Relaxed structures: Fm-3m VN(100) on Fm-3m PbS(100)

9 cells of VN(100) on 4 of PbS(100), with [01-1] along [011]; the film is strained by −3.3% and −3.3% in the plane and +2.2% along its normal. The learned potential PET-MAD placed the film on the substrate, for up to three pairs of terminations. DFT then relaxed up to 6 Å on each side of the interface, with the rest of the substrate held and the rest of the film rigid, and the same atoms of each slab alone.

The interface (54 N, 32 Pb, 32 S and 54 V atoms), relaxed in r2SCAN+rVV10:
172
Lattice="8.4066 0 0 0 8.4066 0 0 0 48" pbc="T T F"
Pb 2.106 2.104 6.815
Pb 6.309 2.104 6.815
Pb 2.106 6.307 6.815
Pb 6.309 6.307 6.815
S 0.006 0.008 6.862
S 4.209 0.008 6.862
S 0.006 4.211 6.862
S 4.209 4.211 6.862
S 2.107 2.099 9.592
S 6.31 2.099 9.592
Pb 0.003 4.201 9.636
Pb 4.206 4.201 9.636
S 2.107 6.302 9.592
S 6.31 6.302 9.592
Pb 0.003 8.404 9.636
Pb 4.206 8.404 9.636
S 0 0 12.745
S 4.203 0 12.745
Pb 2.102 2.102 12.745
Pb 6.305 2.102 12.745
S 0 4.203 12.745
S 4.203 4.203 12.745
Pb 2.102 6.305 12.745
Pb 6.305 6.305 12.745
Pb 0 0 15.717
Pb 4.203 0 15.717
S 2.102 2.102 15.717
S 6.305 2.102 15.717
Pb 0 4.203 15.717
Pb 4.203 4.203 15.717
S 2.102 6.305 15.717
S 6.305 6.305 15.717
S 0 0 18.69
S 4.203 0 18.69
Pb 2.102 2.102 18.69
Pb 6.305 2.102 18.69
S 0 4.203 18.69
S 4.203 4.203 18.69
Pb 2.102 6.305 18.69
Pb 6.305 6.305 18.69
Pb 0 0 21.662
Pb 4.203 0 21.662
S 2.102 2.102 21.662
S 6.305 2.102 21.662
Pb 0 4.203 21.662
Pb 4.203 4.203 21.662
S 2.102 6.305 21.662
S 6.305 6.305 21.662
Pb 2.1 2.104 24.73
Pb 6.304 2.103 24.683
S 0.008 4.204 24.704
S 4.193 4.203 24.703
Pb 2.101 6.301 24.732
Pb 6.303 6.303 24.683
S 4.184 0 24.785
S 0.018 8.405 24.787
S 6.302 2.079 27.452
Pb 0.007 4.203 27.529
Pb 4.19 4.203 27.53
S 6.303 6.326 27.454
Pb 4.251 0 27.582
Pb 8.352 0 27.584
S 2.1 2.169 27.606
S 2.1 6.237 27.61
N 0.707 4.21 30.436
N 3.509 4.21 30.433
N 6.311 4.209 30.444
N 0.688 1.404 30.492
N 3.528 1.405 30.488
N 6.312 1.386 30.547
N 0.688 7.017 30.491
N 3.528 7.016 30.488
N 6.311 7.034 30.545
V 2.108 2.763 30.679
V 2.107 5.66 30.677
V 2.11 0.009 30.783
V 4.893 0.008 30.791
V 7.728 0.005 30.792
V 4.939 2.812 30.764
V 7.685 2.815 30.765
V 4.94 5.608 30.762
V 7.682 5.607 30.765
V 0.729 4.208 32.515
V 3.49 4.208 32.513
V 0.707 1.421 32.575
V 3.506 1.421 32.574
V 6.313 1.399 32.615
V 6.309 4.211 32.57
V 0.711 6.996 32.574
V 3.504 6.995 32.573
V 6.313 7.019 32.614
N 2.108 0.006 32.745
N 2.107 2.809 32.699
N 4.907 2.816 32.732
N 7.715 2.819 32.733
N 2.108 5.607 32.699
N 4.907 5.602 32.731
N 7.716 5.6 32.733
N 4.897 0.005 32.755
N 7.725 0.005 32.757
N 0.708 1.415 34.772
N 3.504 1.413 34.77
N 6.312 1.408 34.788
N 0.712 4.209 34.756
N 3.504 4.207 34.753
N 6.309 4.211 34.762
N 0.711 7.003 34.77
N 3.505 7.007 34.77
N 6.31 7.009 34.789
V 2.103 0.007 34.97
V 4.899 0.008 34.969
V 7.727 0.001 34.97
V 2.108 2.815 34.976
V 4.907 2.814 34.971
V 7.714 2.82 34.972
V 2.113 5.601 34.975
V 4.899 5.601 34.973
V 7.717 5.601 34.971
N 2.11 0.007 36.927
N 4.912 0.007 36.927
N 7.714 0.007 36.927
V 0.709 1.408 36.927
V 3.511 1.408 36.927
V 6.313 1.408 36.927
N 2.11 2.809 36.927
N 4.912 2.809 36.927
N 7.714 2.809 36.927
V 0.709 4.211 36.927
V 3.511 4.211 36.927
V 6.313 4.211 36.927
N 2.11 5.612 36.927
N 4.912 5.612 36.927
N 7.714 5.612 36.927
V 0.709 7.013 36.927
V 3.511 7.013 36.927
V 6.313 7.013 36.927
N 0.709 1.403 38.986
N 3.512 1.403 38.986
N 6.314 1.403 38.986
N 0.709 4.206 38.986
N 3.512 4.206 38.986
N 6.314 4.206 38.986
N 0.709 7.008 38.986
N 3.512 7.008 38.986
N 6.314 7.008 38.986
V 2.109 0.002 39.166
V 4.911 0.002 39.166
V 7.714 0.002 39.166
V 2.109 2.804 39.166
V 4.911 2.804 39.166
V 7.714 2.804 39.166
V 2.109 5.607 39.166
V 4.911 5.607 39.166
V 7.714 5.607 39.166
V 0.711 1.411 40.966
V 3.514 1.411 40.966
V 6.316 1.411 40.966
V 0.711 4.213 40.966
V 3.514 4.213 40.966
V 6.316 4.213 40.966
V 0.711 7.016 40.966
V 3.514 7.016 40.966
V 6.316 7.016 40.966
N 2.114 0.011 41.249
N 4.917 0.011 41.249
N 7.719 0.011 41.249
N 2.114 2.813 41.249
N 4.917 2.813 41.249
N 7.719 2.813 41.249
N 2.114 5.615 41.249
N 4.917 5.615 41.249
N 7.719 5.615 41.249

The strained slab of Fm-3m VN(100) alone (54 N and 54 V atoms), relaxed in r2SCAN+rVV10:
108
Lattice="8.4066 0 0 0 8.4066 0 0 0 24" pbc="T T F"
N 0.868 1.413 6.569
N 3.67 1.414 6.567
N 6.472 1.414 6.566
N 0.867 4.216 6.569
N 3.67 4.216 6.567
N 6.472 4.216 6.569
N 0.868 7.018 6.567
N 3.67 7.018 6.567
N 6.472 7.018 6.567
V 2.268 0.014 6.872
V 5.069 0.013 6.872
V 7.87 0.012 6.873
V 2.266 2.815 6.873
V 5.069 2.813 6.873
V 7.871 2.816 6.873
V 2.267 5.616 6.873
V 5.069 5.619 6.872
V 7.871 5.618 6.873
V 0.869 1.413 8.681
V 3.671 1.413 8.68
V 6.473 1.414 8.678
V 0.869 4.215 8.682
V 3.672 4.216 8.678
V 6.473 4.216 8.681
V 0.869 7.018 8.678
V 3.671 7.018 8.68
V 6.473 7.016 8.681
N 2.269 0.012 8.835
N 5.072 0.012 8.835
N 7.873 0.012 8.836
N 2.269 2.814 8.835
N 5.071 2.814 8.836
N 7.873 2.814 8.836
N 2.269 5.616 8.836
N 5.071 5.617 8.835
N 7.874 5.617 8.836
N 0.866 1.414 10.872
N 3.666 1.411 10.871
N 6.468 1.413 10.869
N 0.864 4.213 10.872
N 3.666 4.215 10.869
N 6.47 4.216 10.872
N 0.864 7.018 10.869
N 3.668 7.019 10.871
N 6.468 7.016 10.871
V 2.259 0.007 11.084
V 5.069 0.014 11.084
V 7.865 0.014 11.085
V 2.268 2.817 11.083
V 5.062 2.816 11.085
V 7.864 2.809 11.084
V 2.261 5.618 11.085
V 5.062 5.612 11.084
V 7.872 5.619 11.084
N 2.266 0.014 13.037
N 5.069 0.014 13.037
N 7.871 0.014 13.037
V 0.865 1.415 13.037
V 3.667 1.415 13.037
V 6.47 1.415 13.037
N 2.266 2.816 13.037
N 5.069 2.816 13.037
N 7.871 2.816 13.037
V 0.865 4.217 13.037
V 3.667 4.217 13.037
V 6.47 4.217 13.037
N 2.266 5.618 13.037
N 5.069 5.618 13.037
N 7.871 5.618 13.037
V 0.865 7.019 13.037
V 3.667 7.019 13.037
V 6.47 7.019 13.037
N 0.866 1.41 15.095
N 3.668 1.41 15.095
N 6.47 1.41 15.095
N 0.866 4.212 15.095
N 3.668 4.212 15.095
N 6.47 4.212 15.095
N 0.866 7.014 15.095
N 3.668 7.014 15.095
N 6.47 7.014 15.095
V 2.265 0.009 15.276
V 5.068 0.009 15.276
V 7.87 0.009 15.276
V 2.265 2.811 15.276
V 5.068 2.811 15.276
V 7.87 2.811 15.276
V 2.265 5.613 15.276
V 5.068 5.613 15.276
V 7.87 5.613 15.276
V 0.868 1.417 17.076
V 3.67 1.417 17.076
V 6.472 1.417 17.076
V 0.868 4.22 17.076
V 3.67 4.22 17.076
V 6.472 4.22 17.076
V 0.868 7.022 17.076
V 3.67 7.022 17.076
V 6.472 7.022 17.076
N 2.271 0.017 17.359
N 5.073 0.017 17.359
N 7.875 0.017 17.359
N 2.271 2.819 17.359
N 5.073 2.819 17.359
N 7.875 2.819 17.359
N 2.271 5.622 17.359
N 5.073 5.622 17.359
N 7.875 5.622 17.359
